Relaxed structures: Fm-3m K2PtCl6(100) on P42/nmc HfO2(001)

1 cell of K2PtCl6(100) on 4 of HfO2(001), with [01-1] along [100]; the film is strained by +4.3% and +4.3% in the plane and −4.1% along its normal. The learned potential PET-MAD placed the film on the substrate, for up to three pairs of terminations. DFT then relaxed up to 6 Å on each side of the interface, with the rest of the substrate held and the rest of the film rigid, and the same atoms of each slab alone.

The interface (24 Cl, 28 Hf, 8 K, 56 O and 4 Pt atoms), relaxed in r2SCAN+rVV10:
120
Lattice="7.1284 0 0 0 7.1284 0 0 0 51.2" pbc="T T F"
O 1.755 0.008 6.742
O 5.319 0.008 6.742
O 1.755 3.572 6.742
O 5.319 3.572 6.742
Hf 1.76 1.789 7.686
Hf 5.324 1.789 7.686
Hf 1.76 5.354 7.686
Hf 5.324 5.354 7.686
O 3.543 1.791 8.619
O 7.107 1.791 8.619
O 3.543 5.355 8.619
O 7.107 5.355 8.619
O 1.761 0.007 9.351
O 5.325 0.007 9.351
O 1.761 3.571 9.351
O 5.325 3.571 9.351
Hf 3.541 0.001 10.324
Hf 7.105 0.001 10.324
Hf 3.541 3.565 10.324
Hf 7.105 3.565 10.324
O 3.56 1.783 11.322
O 7.124 1.783 11.322
O 3.56 5.347 11.322
O 7.124 5.347 11.322
O 1.784 0 11.92
O 5.348 0 11.92
O 1.784 3.564 11.92
O 5.348 3.564 11.92
Hf 1.782 1.782 12.934
Hf 5.346 1.782 12.934
Hf 1.782 5.346 12.934
Hf 5.346 5.346 12.934
O 0 1.782 13.972
O 3.564 1.782 13.972
O 0 5.346 13.972
O 3.564 5.346 13.972
O 1.782 0 14.472
O 5.346 0 14.472
O 1.782 3.564 14.472
O 5.346 3.564 14.472
Hf 0 0 15.51
Hf 3.564 0 15.51
Hf 0 3.564 15.51
Hf 3.564 3.564 15.51
O 0 1.782 16.548
O 3.564 1.782 16.548
O 0 5.346 16.548
O 3.564 5.346 16.548
O 1.782 0 17.048
O 5.346 0 17.048
O 1.782 3.564 17.048
O 5.346 3.564 17.048
Hf 1.782 1.782 18.086
Hf 5.346 1.782 18.086
Hf 1.782 5.346 18.086
Hf 5.346 5.346 18.086
O 7.121 2.018 19.032
O 3.568 5.579 19.036
O 3.563 1.754 19.121
O 0.007 5.338 19.132
O 1.867 3.638 19.647
O 1.684 0.1 19.743
O 5.407 0.083 19.702
O 5.256 3.656 19.751
Hf 0.046 3.557 20.58
Hf 3.575 7.122 20.598
Hf 3.547 3.512 20.828
Hf 7.093 7.051 20.82
O 6.973 1.815 21.585
O 3.225 5.4 21.58
O 3.471 1.685 21.715
O 6.785 5.238 21.706
O 1.631 3.523 22.282
O 1.358 7.115 22.524
O 5.191 7.083 22.536
O 4.88 3.556 22.63
Hf 1.198 1.829 23.312
Hf 1.815 5.296 23.263
Hf 4.755 1.716 23.489
Hf 5.424 5.31 23.493
O 6.635 1.989 24.248
O 0.113 5.159 24.316
O 3.474 5.346 24.284
O 2.938 1.727 24.358
Cl 5.298 7.045 25.847
K 2.232 7.018 26.402
Cl 0.14 1.695 27.968
Pt 5.612 0.066 28.201
Cl 0.116 5.527 28.179
Cl 3.975 1.73 28.284
Cl 3.969 5.561 28.507
K 5.721 3.596 30.412
K 2.035 0.129 30.549
Cl 5.828 0.206 30.482
Cl 2.023 3.603 30.481
Cl 3.675 1.939 32.813
Cl 0.368 2.023 32.81
Pt 2.063 3.636 32.806
Cl 3.761 5.247 32.799
Cl 0.45 5.331 32.802
K 2.063 0.068 35.119
Cl 5.626 0.066 35.115
Cl 2.063 3.642 35.129
K 5.627 3.636 35.123
Pt 5.628 0.072 37.438
Cl 0.197 1.683 37.431
Cl 4.014 1.767 37.433
Cl 0.11 5.503 37.444
Cl 3.932 5.587 37.442
K 5.625 3.626 39.683
K 2.066 0.071 39.815
Cl 5.624 0.079 39.771
Cl 2.074 3.621 39.766
Cl 0.415 5.288 42.043
Cl 3.728 5.279 42.05
Cl 0.405 1.989 42.058
Cl 3.718 1.977 42.072
Pt 2.067 3.634 42.091
K 5.637 3.646 43.903
Cl 2.061 3.648 44.441

The strained slab of Fm-3m K2PtCl6(100) alone (24 Cl, 8 K and 4 Pt atoms), relaxed in r2SCAN+rVV10:
36
Lattice="7.1284 0 0 0 7.1284 0 0 0 32" pbc="T T F"
Cl 5.608 0.061 6.694
K 2.072 0.065 7.228
Pt 5.624 0.073 9.033
Cl 0.152 1.721 9.054
Cl 3.965 1.717 9.074
Cl 0.155 5.558 9.07
Cl 3.968 5.555 9.089
K 5.619 3.627 11.296
K 2.05 0.076 11.435
Cl 5.638 0.085 11.36
Cl 2.058 3.63 11.357
Cl 3.672 1.942 13.69
Cl 0.365 2.026 13.687
Pt 2.061 3.639 13.684
Cl 0.447 5.334 13.679
Cl 3.759 5.25 13.676
K 2.06 0.071 15.996
Cl 5.623 0.069 15.992
Cl 2.06 3.646 16.006
K 5.624 3.639 16.001
Pt 5.625 0.075 18.315
Cl 0.194 1.686 18.308
Cl 4.011 1.77 18.311
Cl 0.108 5.507 18.322
Cl 3.929 5.59 18.319
Cl 5.622 0.082 20.648
Cl 2.071 3.624 20.643
K 5.622 3.629 20.56
K 2.063 0.074 20.692
Cl 0.402 1.992 22.935
Cl 3.715 1.98 22.949
Cl 0.412 5.292 22.92
Cl 3.725 5.282 22.927
Pt 2.064 3.637 22.968
K 5.634 3.65 24.78
Cl 2.058 3.651 25.319
